Relaxed structures: amorphous SiO2/HfO2 with an oxide layer of 75% Zr and 25% Li

Each slab has the added oxide between SiO2 below and HfO2 above. Learned potentials melted, quenched and relaxed it. DFT then relaxed only its middle, for up to 12 steps.

A slab (Hf24Li2O109Si24Zr6), relaxed in r2SCAN:
165
Lattice="10.5 0 0 0 10.5 0 0 0 29" pbc="T T F"
O 9.89 1.242 5.325
O 2.17 0.05 5.366
O 4.675 0.869 5.391
O 7.197 1.579 5.568
O 4.207 8.718 5.727
O 5.341 3.475 5.846
Si 0.76 0.581 6.018
Si 3.661 10.243 5.996
Si 5.706 1.906 6.111
O 4.379 6.017 6.105
O 2.787 3.875 6.207
Si 8.631 1.666 6.318
Si 4.265 4.461 6.56
Si 4.683 7.5 6.718
O 0.191 9.733 6.725
O 1.183 1.843 6.943
O 8.65 3.185 6.907
O 0.354 4.46 6.876
O 6.298 7.531 6.979
Si 1.56 3.396 7.155
O 8.454 5.859 7.282
Si 9.352 4.511 7.511
O 8.646 0.603 7.561
O 3.704 10.429 7.621
O 5.608 1.663 7.728
Si 7.62 7.162 7.866
O 8.622 8.437 7.863
Si 9.533 9.768 7.867
O 3.813 7.754 8.073
O 4.452 4.374 8.184
Si 4.726 0.668 8.651
O 2.054 3.38 8.7
O 9.582 4.357 9.107
Si 3.232 4.365 9.274
O 7.21 6.833 9.4
O 10.047 10.061 9.366
O 2.752 5.854 9.5
Si 3.063 7.45 9.481
O 5.672 10.218 9.582
O 3.803 1.427 9.691
O 1.533 8.01 9.727
Si 9.679 4.785 10.636
O 3.53 3.726 10.731
O 3.974 7.968 10.683
Si 3.153 2.148 10.943
O 10.42 6.181 10.87
Si 7.242 6.319 10.927
O 7.87 9.855 10.914
Si 9.476 10.024 10.883
O 1.602 1.801 10.967
O 8.089 4.898 11.044
Si 0.764 7.58 11.122
Si 6.306 10.243 11.105
Li 7.276 3.169 11.328
O 5.771 5.851 11.385
O 6.356 1.398 11.51
O 10.181 3.532 11.486
O 10.219 8.754 11.556
O 9.788 0.914 11.68
Si 0.35 2.114 11.926
O 7.91 7.292 11.991
O 3.839 1.758 12.348
O 1.825 7.331 12.287
O 5.523 9.49 12.302
Si 5.393 1.976 12.703
O 5.704 3.589 12.654
Zr 3.664 8.069 12.666
Si 5.345 5.203 12.819
O 3.916 5.81 13.149
O 2.719 9.781 13.241
O 0.87 2.363 13.411
Li 2.573 4.593 13.796
O 6.455 5.689 13.949
Zr 8.28 7.272 13.956
O 5.759 1.312 14.104
O 10.048 7.472 14.655
O 4.511 8.169 14.669
O 7.44 8.867 14.695
Si 2.452 10.153 14.773
O 8.662 5.326 14.929
Zr 5.744 9.74 15.036
O 3.632 3.623 15.112
O 1.043 0.322 15.3
O 8.981 1.983 15.329
Zr 0.379 2.36 15.347
Si 7.114 4.973 15.329
O 3.745 0.447 15.439
O 0.935 4.361 15.509
O 6.551 3.48 15.559
O 2.165 8.751 15.602
Hf 4.875 2.264 15.825
Zr 10.418 6.113 16.139
O 6.306 0.759 16.605
O 6.774 5.938 16.558
O 1.974 6.332 16.552
Zr 3.67 7.679 16.657
O 1.855 2.303 16.847
Hf 2.718 4.438 16.782
O 5.395 8.892 16.962
Hf 8.101 1.72 17.077
Hf 0.813 9.441 17.059
O 4.258 5.842 17.325
O 9.532 0.14 17.386
O 10.266 7.84 17.461
O 4.564 3.288 17.582
O 9.386 5.507 17.721
O 9.792 2.899 17.776
O 2.732 8.87 18.047
O 7.246 3.324 18.17
Hf 6.03 4.973 18.189
Hf 6.16 9.841 18.597
O 1.155 0.089 18.707
Hf 1.019 2.16 18.669
O 2.21 3.934 18.753
O 7.562 0.784 18.977
O 7.806 8.682 19.014
O 4.69 1.016 19.21
Hf 9.146 6.973 19.214
Hf 8.857 3.919 19.337
O 7.542 5.582 19.428
Hf 9.258 10.284 19.446
Hf 3.842 3.07 19.511
Hf 3.146 10.238 19.613
O 4.871 8.984 19.846
O 4.957 4.718 19.891
O 2.444 1.667 20.041
O 9.982 1.72 19.99
O 10.169 5.242 20.013
O 10.232 8.574 19.995
O 8.952 3.349 21.602
O 3.701 3.355 21.607
O 3.694 6.864 21.61
O 8.945 6.859 21.603
O 3.692 10.362 21.608
O 8.942 10.36 21.601
O 0.979 3.357 21.795
O 6.228 3.357 21.795
O 0.972 6.859 21.802
O 6.22 6.86 21.804
O 0.97 10.36 21.802
O 6.219 10.358 21.803
Hf 5.107 1.609 22.09
Hf 10.357 1.608 22.087
Hf 5.112 5.106 22.091
Hf 10.363 5.104 22.086
Hf 5.105 8.61 22.096
Hf 10.357 8.61 22.088
Hf 2.444 3.357 23.189
Hf 7.696 3.354 23.186
Hf 2.443 6.859 23.192
Hf 7.695 6.857 23.188
Hf 2.44 10.36 23.192
Hf 7.693 10.357 23.188
O 1.293 1.612 23.616
O 3.735 1.609 23.564
O 6.545 1.61 23.616
O 8.986 1.604 23.561
O 1.299 5.106 23.615
O 3.739 5.108 23.56
O 6.551 5.105 23.616
O 8.99 5.103 23.554
O 1.293 8.609 23.615
O 3.734 8.614 23.568
O 6.546 8.608 23.618
O 8.986 8.609 23.558

A slab (Hf24Li2O109Si24Zr6), relaxed in r2SCAN:
165
Lattice="10.5 0 0 0 10.5 0 0 0 29" pbc="T T F"
O 2.688 8.373 5.267
O 5.634 8.903 5.307
O 8.114 7.74 5.364
O 8.917 5.226 5.599
O 0.233 7.231 5.588
O 9.83 2.774 5.811
O 2.514 5.866 5.937
O 7.098 3.295 6.015
Si 9.237 6.753 6.027
Si 4.132 8.754 5.969
O 1.936 1.716 6.087
Si 1.753 7.309 6.114
Si 7.04 8.724 6.111
O 4.581 2.198 6.277
Si 8.638 3.799 6.312
O 4.945 4.82 6.257
O 7.721 10.191 6.33
Si 0.407 1.832 6.639
O 3.812 10.216 6.577
O 10.269 0.332 6.683
Si 5.612 3.394 6.681
Si 3.354 1.25 6.788
Si 3.883 5.871 6.832
O 4.424 7.41 6.857
Si 8.854 0.055 7.442
O 9.16 6.843 7.65
O 6.888 8.104 7.632
O 1.863 7.658 7.734
O 8.757 3.938 7.939
O 0.353 2.418 8.177
O 8.46 1.379 8.292
O 5.71 3.415 8.285
O 3.043 1.366 8.356
O 3.432 5.638 8.387
Si 8.254 7.881 8.504
O 9.001 9.326 8.487
Si 9.342 2.672 8.77
Si 2.546 6.866 9.012
Si 5.359 3.591 9.845
Si 3.281 1.555 9.938
O 1.333 6.266 9.905
O 8.096 7.383 10.016
O 3.427 7.805 9.986
O 3.847 3.111 10.112
O 4.571 0.513 10.181
O 5.667 5.141 10.31
O 9.272 2.884 10.362
O 6.248 2.713 10.899
O 2.179 1.256 10.997
Si 1.079 6.193 11.489
Si 8.548 7.18 11.545
Si 3.57 7.799 11.603
O 6.417 9.887 11.639
Si 4.888 10.452 11.639
O 8.806 0.601 11.669
Si 9.196 2.17 11.815
Si 5.874 5.713 11.811
O 10.021 6.561 11.779
O 1.327 4.694 12.002
O 4.877 6.953 12.037
O 3.85 9.29 12.138
O 7.453 6.128 12.16
O 2.172 7.186 12.221
O 8.536 8.564 12.376
Si 7.839 10.017 12.378
O 0.121 2.35 12.556
Li 2.721 1.414 12.692
O 4.761 1.102 12.791
O 8.107 2.881 12.809
Zr 6.068 2.68 12.855
O 5.571 4.577 12.908
Si 0.986 3.601 13.129
Li 8.465 4.674 13.575
O 2.324 2.98 13.785
O 7.59 0.018 13.918
O 0.037 4.306 14.26
O 5.089 2.903 14.924
O 3.859 7.995 15.28
O 8.004 3.963 15.386
O 2.981 0.849 15.53
Hf 3.162 3.128 15.648
O 10.193 9.653 15.646
O 9.647 1.448 15.712
O 2.831 5.083 15.743
O 0.394 7.017 15.682
Hf 8.138 10.468 15.786
Zr 9.86 3.395 15.922
Hf 2.408 6.921 16.065
Zr 4.111 9.749 16.087
Hf 6.337 3.55 16.338
Si 9.993 8.173 16.342
O 8.348 8.342 16.289
Zr 1.051 0.602 16.352
O 1.319 2.627 16.465
O 6.142 9.579 16.521
O 2.015 9.162 16.573
O 7.053 1.556 16.671
O 6.098 5.439 16.865
O 4.16 3.215 17.58
O 9.637 3.539 17.927
O 10.463 8.162 17.945
O 2.79 7.117 18.106
Zr 7.143 8.645 18.1
O 3.66 10.146 18.104
O 8.529 10.397 18.054
O 0.796 0.277 18.416
O 7.02 3.501 18.357
O 8.295 6.89 18.361
Hf 6.852 5.503 18.639
Hf 1.917 8.97 18.616
Hf 7.213 1.513 18.688
O 5.721 7.403 18.853
O 6.261 10.191 19.21
Hf 4.123 3.42 19.576
O 0.419 5.492 19.605
Hf 4.035 6.733 19.739
Hf 9.775 7.094 19.72
Hf 9.74 10.279 19.719
Hf 4.446 0.199 19.836
O 5.549 1.945 19.813
Zr 9.88 3.882 19.782
O 5.332 5.093 19.843
O 8.742 1.656 20.098
O 3.051 1.724 20.215
O 2.95 5.073 20.226
O 8.387 5.173 20.234
O 0.562 8.735 20.198
O 3.314 8.723 20.217
O 8.405 8.755 20.162
O 9.544 3.445 21.878
O 4.293 3.453 21.876
O 4.299 6.945 21.876
O 9.548 6.948 21.875
O 4.298 10.443 21.879
O 9.547 10.445 21.878
O 1.768 3.446 22.073
O 7.018 3.447 22.072
O 1.774 6.948 22.068
O 7.023 6.948 22.075
O 1.771 10.447 22.073
O 7.021 10.446 22.07
Hf 2.884 1.697 22.363
Hf 8.135 1.697 22.362
Hf 2.887 5.198 22.36
Hf 8.135 5.197 22.361
Hf 2.89 8.698 22.362
Hf 8.14 8.697 22.363
Hf 0.298 3.445 23.462
Hf 5.547 3.447 23.46
Hf 0.305 6.947 23.457
Hf 5.552 6.946 23.462
Hf 0.302 10.444 23.462
Hf 5.555 10.445 23.46
O 4.258 1.702 23.831
O 9.507 1.697 23.835
O 4.255 5.2 23.837
O 9.508 5.2 23.832
O 4.263 8.696 23.836
O 9.514 8.698 23.835
O 1.448 1.696 23.889
O 6.698 1.695 23.885
O 1.448 5.197 23.883
O 6.697 5.195 23.886
O 1.455 8.695 23.885
O 6.704 8.698 23.887

A slab (Hf24Li2O109Si24Zr6), relaxed in r2SCAN:
165
Lattice="10.5 0 0 0 10.5 0 0 0 29" pbc="T T F"
O 8.064 9.692 5.314
O 6.904 7.275 5.555
O 8.141 2.042 5.755
O 1.685 6.778 5.825
O 9.667 7.594 5.83
O 1.143 9.414 5.819
O 4.306 6.373 5.952
Si 8.178 8.204 6.019
O 1.596 1.596 6.133
O 2.412 4.269 6.193
Si 8.206 0.493 6.309
Si 0.683 7.931 6.353
O 10.346 3.455 6.508
Si 2.838 5.842 6.479
Si 5.647 7.048 6.608
Si 0.858 0.258 6.701
O 9.749 0.4 6.823
Si 1.409 3.101 6.766
Si 8.802 3.103 6.832
O 8.108 4.556 7.007
O 5.395 8.51 7.337
O 6.993 0.261 7.404
O 7.948 8.412 7.64
O 6.148 6.028 7.756
O 0.767 7.976 7.983
O 2.857 6.079 8.073
Si 6.639 9.309 8.072
O 8.52 2.298 8.229
O 1.36 10.481 8.224
Si 7.375 5.182 8.324
O 1.627 2.932 8.353
Si 0.899 9.18 9.074
O 8.461 5.929 9.242
O 6.852 3.969 9.258
O 5.803 1.86 9.359
Si 7.33 2.431 9.357
O 4.145 4.186 9.521
Si 3.542 5.694 9.498
O 6.43 9.448 9.657
Si 1.848 2.342 9.839
O 9.959 9.35 9.825
O 3.336 1.748 9.916
Si 4.624 2.709 10.146
O 4.596 6.705 10.226
O 2.033 8.932 10.179
O 2.26 6.065 10.418
O 0.886 1.313 10.652
O 8.043 1.907 10.696
O 1.664 3.611 10.802
Si 8.776 5.919 10.835
O 10.312 5.482 11.058
Si 1.347 5.096 11.256
O 8.643 7.45 11.28
Si 9.412 8.848 11.272
Si 6.506 9.544 11.293
O 4.92 2.848 11.722
O 8.082 9.728 11.697
O 7.715 5.221 11.821
Si 4.527 7.254 11.766
Si 1.873 8.887 11.791
O 5.88 8.14 11.88
O 5.648 0.193 11.998
Si 8.714 1.985 12.146
O 0.299 8.505 12.112
O 3.154 7.999 12.247
Si 0.9 1.055 12.278
O 9.576 3.314 12.317
O 9.798 0.778 12.541
O 1.956 10.339 12.505
O 1.792 5.117 12.811
O 4.815 6.075 12.892
Zr 5.316 1.668 13.342
O 7.581 1.902 13.327
O 1.316 2.124 13.407
Zr 6.913 6.039 13.473
Hf 0.221 4.006 13.765
Zr 3.467 5.019 14.322
O 5.018 3.536 14.375
O 7.182 7.751 14.383
O 10.12 5.689 14.502
O 3.722 1.285 14.624
O 7.342 4.809 14.861
O 6.292 0.493 15.011
O 1.968 3.906 15.073
O 2.664 6.741 15.087
Zr 8.346 1.298 15.198
O 9.734 2.966 15.206
O 10.473 0.565 15.489
O 0.059 8.396 15.523
Hf 1.616 1.845 15.569
O 4.539 8.978 15.696
Zr 0.69 6.595 15.89
Zr 6.621 8.877 15.906
O 4.637 5.467 16.013
Hf 6.001 3.954 16.151
Si 10.15 9.699 16.349
O 8.494 9.893 16.251
Hf 4.423 0.509 16.355
O 7.585 2.537 16.472
O 2.481 0.555 16.826
Hf 3.923 7.301 16.772
Hf 9.108 4.017 17.027
O 0.904 2.852 17.158
O 6.093 7.4 17.164
O 4.919 2.472 17.252
O 10.01 5.765 17.358
O 2.057 6.678 17.506
O 5.978 10.215 17.513
O 7.248 4.927 17.568
O 0.304 9.636 17.8
O 3.634 8.882 18.317
O 4.297 6.233 18.632
O 9.388 3.134 18.734
Hf 6.22 6.176 18.912
O 2.938 3.821 19.009
Hf 1.896 9.786 19.046
Hf 0.935 2.89 19.081
O 3.666 0.743 19.278
Hf 4.561 2.631 19.286
Hf 2.424 5.96 19.323
Li 10.134 6.342 19.293
Hf 5.262 9.854 19.282
Li 7.843 2.383 19.615
O 0.974 1.003 19.746
O 5.826 4.311 19.735
O 6.112 1.185 19.788
O 0.776 4.83 19.773
O 1.305 7.883 19.75
O 6.126 8.037 19.78
O 2.304 2.757 21.405
O 7.559 2.753 21.413
O 7.559 6.247 21.41
O 2.308 6.253 21.405
O 2.304 9.75 21.404
O 7.553 9.756 21.412
O 5.029 2.753 21.598
O 10.28 2.757 21.609
O 5.032 6.253 21.607
O 10.28 6.256 21.602
O 5.028 9.756 21.607
O 10.274 9.753 21.596
Hf 0.889 1.003 21.885
Hf 6.144 1.005 21.896
Hf 0.895 4.507 21.89
Hf 6.146 4.502 21.893
Hf 0.893 8.007 21.887
Hf 6.142 8.004 21.893
Hf 3.556 2.752 22.989
Hf 8.807 2.754 23
Hf 3.556 6.252 22.993
Hf 8.809 6.253 22.995
Hf 3.553 9.753 22.991
Hf 8.807 9.752 22.994
O 2.257 1.003 23.358
O 4.698 1.008 23.417
O 7.51 1.007 23.372
O 9.952 0.999 23.413
O 2.258 4.508 23.367
O 4.7 4.499 23.412
O 7.51 4.503 23.371
O 9.954 4.508 23.418
O 2.26 8.005 23.362
O 4.702 8.002 23.417
O 7.513 8.003 23.363
O 9.955 8.006 23.415

A slab (Hf24Li2O109Si24Zr6), relaxed in r2SCAN:
165
Lattice="10.5 0 0 0 10.5 0 0 0 29" pbc="T T F"
O 3.106 8.949 5.37
O 0.48 10.253 5.399
O 5.95 8.423 5.521
O 4.925 0.256 5.85
Si 4.584 9.181 6.047
O 8.492 9.428 5.957
O 8.967 1.576 6.099
Si 1.683 9.349 6.093
O 7.892 6.78 6.196
Si 9.61 0.079 6.277
Si 7.364 8.308 6.365
O 0.907 7.991 6.486
O 6.48 2.259 6.613
O 8.209 4.13 6.789
O 10.202 5.732 6.908
Si 8.014 2.541 7.021
Si 5.309 1.259 7.054
Si 8.597 5.654 7.14
O 3.987 2.076 7.423
O 2.145 10.183 7.405
Si 0.682 6.831 7.564
O 4.511 8.769 7.642
O 10.131 0.107 7.834
O 2.105 6.207 7.936
O 7.072 8.589 7.948
O 5.833 0.377 8.317
Si 1.116 0.447 8.398
O 1.533 2.036 8.383
O 8.243 2.182 8.593
Si 3.064 2.583 8.621
Si 5.747 9.278 8.587
O 3.358 4.165 8.688
O 8.265 6.064 8.69
O 0.012 7.313 8.969
Si 2.675 5.5 9.256
Si 9.145 6.903 9.772
O 3.588 6.694 9.943
O 1.112 10.393 9.918
O 3.641 1.915 9.985
O 5.576 8.553 10.017
Si 7.876 1.959 10.152
O 6.306 2.116 10.431
O 1.619 4.995 10.368
O 8.519 8.24 10.418
O 8.253 0.429 10.551
O 8.747 3.117 10.945
O 9.379 5.78 10.909
Si 4.639 7.547 10.92
Si 4.821 2.182 11.084
Li 2.166 8.356 11.084
Si 8.473 9.547 11.392
Si 0.758 0.141 11.492
O 4.745 3.744 11.498
O 0.59 1.713 11.797
Si 9.125 4.461 11.759
O 5.317 6.321 11.761
Si 1.556 5.49 11.921
O 3.888 8.539 11.901
O 1.212 7.026 11.978
O 9.97 9.762 12.009
O 4.571 1.16 12.283
O 1.869 9.847 12.302
O 0.262 4.284 12.418
Si 4.603 5.023 12.443
O 7.431 9.334 12.575
O 2.971 5.117 12.659
O 8.001 4.735 12.852
Si 0.41 2.658 13.124
Zr 3.826 10.119 13.38
O 9.503 2.474 13.838
O 5.494 4.715 13.801
O 9.876 7.064 13.831
Zr 0.959 8.3 13.858
O 1.66 2.529 14.066
Si 7.135 4.439 14.178
O 5.391 9.323 14.215
Si 7.003 9.298 14.178
O 2.414 7.167 14.36
O 6.951 2.893 14.645
O 2.299 9.929 14.703
O 7.555 0.149 14.894
O 7.584 8.036 14.955
O 3.921 1.364 15.083
Zr 4.909 3.012 15.396
Zr 8.702 1.608 15.545
O 7.653 5.237 15.454
Hf 1.906 1.247 15.649
Zr 9.129 6.907 15.614
O 10.469 0.613 15.677
O 3.571 4.39 15.732
O 0.229 8.362 15.828
O 0.408 5.355 15.878
Zr 2.334 5.971 15.939
O 1.46 2.581 17.135
O 5.777 2.873 17.148
O 8.92 3.001 17.153
O 2.693 7.598 17.222
O 2.008 0.019 17.448
O 8.668 0.386 17.442
O 8.731 8.313 17.414
Hf 10.441 9.616 17.432
O 5.375 0.23 17.642
O 5.567 5.474 17.606
O 8.969 5.649 17.587
O 5.469 8.254 17.554
Hf 0.197 4.304 17.753
Hf 7.207 4.413 17.776
O 2.015 5.165 17.868
Hf 3.762 9.347 17.939
Hf 7.061 9.482 17.986
Li 3.825 4.414 18.122
O 0.352 8.086 18.793
O 3.632 2.719 18.913
Hf 1.918 1.633 18.979
Hf 5.372 1.735 18.994
Hf 8.916 1.729 19.062
Hf 2.066 6.806 19.087
Hf 5.442 6.833 19.074
Hf 9.016 7.015 19.108
O 7.194 2.889 19.19
O 0.087 0.305 19.305
O 0.126 2.873 19.261
O 7.216 8.101 19.417
O 3.614 0.285 19.502
O 7.204 0.328 19.529
O 0.153 5.613 19.508
O 7.275 5.576 19.504
O 3.69 8.145 19.476
O 3.774 5.635 19.594
O 1.942 1.482 21.168
O 5.443 1.481 21.171
O 8.943 1.482 21.171
O 1.944 6.734 21.177
O 5.443 6.729 21.174
O 8.946 6.734 21.174
O 1.946 4.206 21.366
O 5.445 4.203 21.368
O 8.946 4.206 21.371
O 1.946 9.454 21.369
O 5.446 9.453 21.366
O 8.944 9.454 21.368
Hf 0.194 0.069 21.652
Hf 3.697 0.067 21.651
Hf 7.196 0.069 21.654
Hf 0.195 5.321 21.659
Hf 3.696 5.32 21.656
Hf 7.196 5.318 21.656
Hf 1.945 2.731 22.754
Hf 5.444 2.731 22.757
Hf 8.945 2.731 22.757
Hf 1.944 7.983 22.762
Hf 5.445 7.982 22.758
Hf 8.944 7.982 22.758
O 0.195 1.436 23.124
O 3.695 1.435 23.122
O 7.196 1.435 23.128
O 0.194 6.688 23.132
O 3.696 6.686 23.13
O 7.195 6.686 23.127
O 0.198 3.876 23.181
O 3.695 3.877 23.181
O 7.194 3.877 23.183
O 0.194 9.13 23.181
O 3.696 9.128 23.182
O 7.193 9.127 23.182

A slab (Hf24Li2O109Si24Zr6), relaxed in r2SCAN:
165
Lattice="10.5 0 0 0 10.5 0 0 0 29" pbc="T T F"
O 5.563 3.87 5.309
O 8.309 4.967 5.323
O 2.836 3.386 5.543
O 0.028 6.51 5.582
O 0.514 9.245 5.698
O 0.252 3.848 5.806
O 1.137 1.319 6.001
Si 7.028 4.199 6.011
Si 9.777 5.136 6.045
O 6.629 0.207 6.203
O 9.182 0.542 6.222
O 7.637 2.713 6.219
Si 4.324 3.213 6.185
O 4.456 1.588 6.314
Si 1.472 2.885 6.28
Si 0.607 7.782 6.413
O 4.326 9.26 6.362
Si 0.201 0.11 6.534
Si 7.81 1.194 6.719
O 2.194 7.564 6.731
Si 5.103 0.162 6.755
O 6.644 5.121 7.306
Si 3.623 8.075 7.302
O 4.559 6.758 7.515
O 4.365 4.037 7.608
O 9.522 5.233 7.632
O 10.154 7.907 7.736
O 1.792 2.909 7.871
Si 5.218 5.362 8.074
O 0.399 10.289 8.155
O 7.838 1.337 8.321
O 5.194 0.178 8.363
O 3.38 8.829 8.727
Si 10.381 8.952 8.968
Si 9.196 4.816 9.161
O 7.939 3.767 9.271
Si 1.409 3.226 9.403
Si 4.582 9.641 9.503
O 10.436 3.827 9.591
Si 7.876 2.213 9.654
O 5.461 5.518 9.704
Li 7.098 7.519 9.713
O 9.07 9.326 9.819
O 1.024 8.347 9.928
O 2.297 4.446 10.021
O 8.89 6.072 10.074
O 5.674 8.671 10.078
O 1.706 1.875 10.277
O 6.548 1.945 10.542
O 3.718 0.026 10.591
O 9.131 1.788 10.604
Si 2.971 1.323 11.137
O 4.034 2.551 11.104
Si 5.212 5.477 11.325
Si 8.837 9.146 11.398
Si 2.235 5.073 11.501
Si 1.101 7.91 11.462
O 7.7 8.037 11.518
Si 5.549 2.515 11.644
O 3.676 5.735 11.693
O 1.149 6.3 11.668
Li 8.991 6.223 11.852
O 5.811 4.095 11.982
O 10.15 8.448 12.082
Si 9.167 1.408 12.168
O 8.386 10.451 12.2
O 5.891 6.59 12.29
O 2.084 8.745 12.395
O 2.582 1.103 12.736
O 1.935 4.001 12.679
Si 6.533 8.015 12.653
O 0.123 1.121 12.782
O 5.548 1.55 12.946
O 5.622 9.309 12.934
O 8.456 2.498 13.101
Hf 1.089 10.028 13.611
Si 5.598 0.186 13.822
O 7.489 7.832 13.973
Zr 2.074 2.632 14.092
O 8.74 5.15 14.401
O 9.915 9.444 14.49
O 4.283 0.098 14.782
O 6.878 0.252 14.786
O 3.505 5.579 14.78
Zr 8.575 3.241 14.924
O 0.459 3.229 15.124
O 1.927 8.772 15.083
O 6.608 3.363 15.16
O 1.57 0.845 15.286
Hf 8.133 6.698 15.422
Zr 5.125 4.539 15.495
Zr 2.39 6.886 15.635
Zr 8.489 9.992 15.621
O 3.496 3.007 15.675
O 9.214 1.366 15.93
O 6.254 6.178 16.102
O 3.959 7.963 16.227
Zr 3.12 10.019 16.233
O 9.898 7.091 16.302
O 7.428 8.434 16.562
Hf 0.399 2.064 16.787
O 9.072 3.578 17.17
Hf 5.667 7.982 17.226
O 4.923 4.334 17.492
O 1.829 6.402 17.48
O 4.975 9.926 17.546
O 9.372 9.591 17.567
O 2.269 1.181 17.68
Hf 3.366 3.022 17.77
O 1.478 3.662 17.786
O 1.812 9.156 17.796
Hf 0.17 7.958 17.891
O 10.116 1.515 18.76
O 5.53 6.931 18.854
O 7.4 1.437 18.977
Hf 8.71 3.134 18.987
O 4.447 1.97 19.056
Hf 1.347 5.228 19.19
Hf 5.445 0.316 19.295
Hf 5.336 5.107 19.332
Hf 8.762 10.44 19.259
Hf 1.802 10.479 19.285
O 0.07 6.714 19.352
O 3.368 4.457 19.602
O 7.043 4.154 19.717
O 7.029 9.455 19.726
O 10.369 4.024 19.825
O 0.089 9.457 19.789
O 3.563 9.773 19.819
O 1.751 0.174 21.419
O 5.256 0.171 21.418
O 8.754 0.175 21.419
O 1.76 5.424 21.432
O 5.259 5.423 21.432
O 8.761 5.428 21.439
O 1.755 2.897 21.624
O 5.258 2.896 21.621
O 8.757 2.901 21.627
O 1.759 8.144 21.616
O 5.257 8.142 21.617
O 8.758 8.147 21.625
Hf 0.008 4.015 21.92
Hf 3.507 4.012 21.913
Hf 7.007 4.015 21.918
Hf 0.009 9.262 21.901
Hf 3.508 9.261 21.899
Hf 7.006 9.26 21.903
Hf 1.754 1.422 23.007
Hf 5.255 1.422 23.006
Hf 8.754 1.422 23.008
Hf 1.761 6.678 23.014
Hf 5.258 6.676 23.015
Hf 8.76 6.679 23.021
O 0.003 0.128 23.376
O 3.506 0.129 23.37
O 7.004 0.128 23.375
O 0.005 2.569 23.442
O 3.505 2.57 23.436
O 7.004 2.57 23.44
O 0.015 5.382 23.396
O 3.511 5.381 23.387
O 7.008 5.381 23.393
O 0.012 7.825 23.434
O 3.509 7.826 23.435
O 7.006 7.824 23.436
